Relaxed crystal structures

Al2SbAs (I-42d), relaxed in r2SCAN:
{"group": "I-42d", "cell": {"a": 5.931, "c": 11.817}, "sites": [["Sb", "4a", 0, 0, 0], ["As", "4b", 0, 0, 0.5], ["Al", "8d", 0.2761, 0.25, 0.125]]}

Ga2SbAs (I-42d), relaxed in r2SCAN:
{"group": "I-42d", "cell": {"a": 5.904, "c": 11.765}, "sites": [["Sb", "4a", 0, 0, 0], ["As", "4b", 0, 0, 0.5], ["Ga", "8d", 0.2746, 0.25, 0.125]]}
